Relaxed crystal structures

Si3C (P-4m2), relaxed in r2SCAN+rVV10:
{"group": "P-4m2", "cell": {"a": 3.423, "c": 4.995}, "sites": [["Si", "1a", 0, 0, 0], ["Si", "2g", 0, 0.5, 0.2974], ["C", "1c", 0.5, 0.5, 0.5]]}

Co8Pt (I4/mmm), relaxed in r2SCAN+rVV10:
{"group": "I4/mmm", "cell": {"a": 7.583, "c": 3.544}, "sites": [["Co", "8h", 0.3277, 0.3277, 0], ["Co", "8i", 0.3382, 0, 0], ["Pt", "2a", 0, 0, 0]]}

RhIr4 (I4/m), relaxed in r2SCAN+rVV10:
{"group": "I4/m", "cell": {"a": 6.046, "c": 3.822}, "sites": [["Rh", "2a", 0, 0, 0], ["Ir", "8h", 0.1999, 0.4009, 0]]}

Ti5Sn3 (Pnma), no spin, relaxed in r2SCAN+rVV10:
{"group": "Pnma", "cell": {"a": 10.215, "b": 8.416, "c": 7.046}, "sites": [["Ti", "4c", 0.0007, 0.25, 0.0071], ["Ti", "4c", 0.2207, 0.25, 0.3379], ["Ti", "4c", 0.2792, 0.25, 0.8137], ["Ti", "8d", 0.0557, 0.0671, 0.6887], ["Sn", "4c", 0.4557, 0.25, 0.1082], ["Sn", "8d", 0.1777, 0.4997, 0.0604]]}

Sc2Al3 (Fdd2), relaxed in r2SCAN+rVV10:
{"group": "Fdd2", "cell": {"a": 9.675, "b": 14.057, "c": 5.616}, "sites": [["Sc", "16b", 0.0685, 0.1968, 0], ["Al", "8a", 0, 0, 0.146], ["Al", "16b", 0.0677, 0.1158, 0.5074]]}

HfPd5 (Cmmm), relaxed in r2SCAN+rVV10:
{"group": "Cmmm", "cell": {"a": 3.979, "b": 11.662, "c": 3.97}, "sites": [["Hf", "2a", 0, 0, 0], ["Pd", "2c", 0.5, 0, 0.5], ["Pd", "4i", 0, 0.336, 0], ["Pd", "4j", 0, 0.1665, 0.5]]}

HfPd5 (C2/m), relaxed in r2SCAN+rVV10:
{"group": "C2/m", "cell": {"a": 4.828, "b": 8.473, "c": 4.776, "beta": 109.1}, "sites": [["Hf", "2a", 0, 0, 0], ["Pd", "4g", 0, 0.3346, 0], ["Pd", "2d", 0, 0.5, 0.5], ["Pd", "4h", 0, 0.1675, 0.5]]}

Co8Pt (Cmcm), relaxed in r2SCAN+rVV10:
{"group": "Cmcm", "cell": {"a": 7.582, "b": 13.086, "c": 4.04}, "sites": [["Pt", "4c", 0, 0.1106, 0.25], ["Co", "4c", 0, 0.4452, 0.25], ["Co", "4c", 0, 0.7722, 0.25], ["Co", "8g", 0.3394, 0.1106, 0.25], ["Co", "8g", 0.3187, 0.4443, 0.25], ["Co", "8g", 0.3321, 0.7801, 0.25]]}

RhIr4 (I4/m), relaxed in r2SCAN:
{"group": "I4/m", "cell": {"a": 6.065, "c": 3.832}, "sites": [["Rh", "2a", 0, 0, 0], ["Ir", "8h", 0.1997, 0.4009, 0]]}
